Relaxed crystal structures

Zn2TeS (I4/mmm), relaxed in r2SCAN+rVV10:
{"group": "I4/mmm", "cell": {"a": 4.082, "c": 25.483}, "sites": [["Zn", "8g", 0, 0.5, 0.1248], ["Te", "4e", 0, 0, 0.192], ["S", "4e", 0, 0, 0.426]]}

Zn2TeS (P-4m2), relaxed in r2SCAN+rVV10:
{"group": "P-4m2", "cell": {"a": 4.082, "c": 112.475}, "sites": [["Zn", "1a", 0, 0, 0], ["S", "2g", 0, 0.5, 0.0107], ["Zn", "2f", 0.5, 0.5, 0.0215], ["S", "2g", 0, 0.5, 0.9678], ["Zn", "2e", 0, 0, 0.0429], ["S", "2g", 0, 0.5, 0.0537], ["Zn", "2f", 0.5, 0.5, 0.0644], ["S", "2g", 0, 0.5, 0.9249], ["Zn", "2e", 0, 0, 0.0859], ["S", "2g", 0, 0.5, 0.0966], ["Zn", "2f", 0.5, 0.5, 0.1073], ["S", "2g", 0, 0.5, 0.8819], ["Zn", "2e", 0, 0, 0.1288], ["S", "2g", 0, 0.5, 0.1395], ["Zn", "2f", 0.5, 0.5, 0.1503], ["S", "2g", 0, 0.5, 0.839], ["Zn", "2e", 0, 0, 0.1717], ["S", "2g", 0, 0.5, 0.1825], ["Zn", "2f", 0.5, 0.5, 0.1932], ["S", "2g", 0, 0.5, 0.796], ["Zn", "2e", 0, 0, 0.2149], ["Te", "2g", 0, 0.5, 0.2292], ["Zn", "2f", 0.5, 0.5, 0.2434], ["Te", "2g", 0, 0.5, 0.7424], ["Zn", "2e", 0, 0, 0.2719], ["Te", "2g", 0, 0.5, 0.2861], ["Zn", "2f", 0.5, 0.5, 0.3004], ["Te", "2g", 0, 0.5, 0.6853], ["Zn", "2e", 0, 0, 0.3289], ["Te", "2g", 0, 0.5, 0.3432], ["Zn", "2f", 0.5, 0.5, 0.3574], ["Te", "2g", 0, 0.5, 0.6283], ["Zn", "2e", 0, 0, 0.3859], ["Te", "2g", 0, 0.5, 0.4002], ["Zn", "2f", 0.5, 0.5, 0.4145], ["Te", "2g", 0, 0.5, 0.5713], ["Zn", "2e", 0, 0, 0.443], ["Te", "2g", 0, 0.5, 0.4572], ["Zn", "2f", 0.5, 0.5, 0.4715], ["Te", "2g", 0, 0.5, 0.5143], ["Zn", "1d", 0, 0, 0.5]]}

Zn2TeS (Pca21), relaxed in r2SCAN+rVV10:
{"group": "Pca2_1", "cell": {"a": 6.988, "b": 8.082, "c": 13.247}, "sites": [["S", "4a", 0.9094, 0.1245, 0], ["Te", "4a", 0.9173, 0.6245, -0.0006], ["Te", "4a", 0.2496, 0.1271, 0.2507], ["S", "4a", 0.2517, 0.6242, 0.2497], ["Zn", "4a", 0.8999, 0.144, 0.1774], ["Zn", "4a", 0.9338, 0.6045, 0.1964], ["Zn", "4a", 0.2689, 0.1064, 0.4482], ["Zn", "4a", 0.2379, 0.6452, 0.4257]]}

Zn2TeS (P41212), relaxed in r2SCAN+rVV10:
{"group": "P4_12_12", "cell": {"a": 6.936, "c": 8.15}, "sites": [["S", "4a", 0.1921, 0.1921, 0], ["Te", "4a", 0.8115, 0.8115, 0], ["Zn", "8b", 0.3491, 0.3094, 0.7705]]}

Zn2TeS (Pmn21), relaxed in r2SCAN+rVV10:
{"group": "Pmn2_1", "cell": {"a": 12.092, "b": 6.991, "c": 6.645}, "sites": [["S", "2a", 0, 0.0737, 0], ["S", "4b", 0.1594, 0.5726, -0.0021], ["Te", "4b", 0.3256, 0.0925, 0.0027], ["Te", "2a", 0, 0.4104, 0.4975], ["Zn", "2a", 0, 0.0666, 0.3492], ["Zn", "4b", 0.1822, 0.5638, 0.3496], ["Zn", "4b", 0.3478, 0.1064, 0.3951], ["Zn", "2a", 0, 0.3993, 0.8949]]}

Zn2TeS (P3), relaxed in r2SCAN+rVV10:
{"group": "P3", "cell": {"a": 7.537, "c": 36.716}, "sites": [["Te", "1a", 0, 0, 0.9834], ["S", "3d", 0.4831, 0.0004, -0.0229], ["Zn", "1b", "1/3", "2/3", -0.0011], ["Zn", "3d", 0.8316, 0.6369, 0.0046], ["S", "1b", "1/3", "2/3", 0.0637], ["S", "3d", 0.8321, 0.6569, 0.0685], ["Zn", "1c", "2/3", "1/3", 0.0927], ["Zn", "3d", 0.1646, 0.3355, 0.0859], ["S", "1c", "2/3", "1/3", 0.1557], ["S", "3d", 0.1688, 0.3357, 0.1508], ["Zn", "1a", 0, 0, 0.1702], ["Zn", "3d", 0.496, -0.0048, 0.1731], ["S", "1a", 0, 0, 0.2347], ["S", "3d", 0.4909, -0.0023, 0.2375], ["Zn", "1b", "1/3", "2/3", 0.2593], ["Zn", "3d", 0.8448, 0.671, 0.2566], ["S", "1b", "1/3", "2/3", 0.3235], ["S", "3d", 0.8658, 0.6755, 0.3211], ["Zn", "1c", "2/3", "1/3", 0.3297], ["Zn", "3d", 0.133, 0.3385, 0.3455], ["Te", "3d", 0.3283, -0.0074, 0.4138], ["Zn", "3d", 0.6683, 0.0008, 0.4387], ["Te", "3d", 0.6671, 0.003, 0.5096], ["Zn", "1a", 0, 0, 0.5331], ["Zn", "1b", "1/3", "2/3", 0.5328], ["Zn", "1c", "2/3", "1/3", 0.5343], ["Te", "1a", 0, 0, 0.6043], ["Te", "1b", "1/3", "2/3", 0.6041], ["Te", "1c", "2/3", "1/3", 0.6051], ["Zn", "3d", 0.3325, -0.001, 0.6283], ["Te", "3d", 0.3331, -0.0003, 0.6994], ["Zn", "3d", 0.6667, 0.0001, 0.7233], ["Te", "3d", 0.668, -0.0001, 0.7944], ["Zn", "1a", 0, 0, 0.8204], ["Zn", "1b", "1/3", "2/3", 0.8173], ["Zn", "1c", "2/3", "1/3", 0.8171], ["Te", "1a", 0, 0, 0.8915], ["Te", "1b", "1/3", "2/3", 0.8889], ["Te", "1c", "2/3", "1/3", 0.8885], ["Zn", "3d", 0.3501, 0.0015, 0.9159]]}
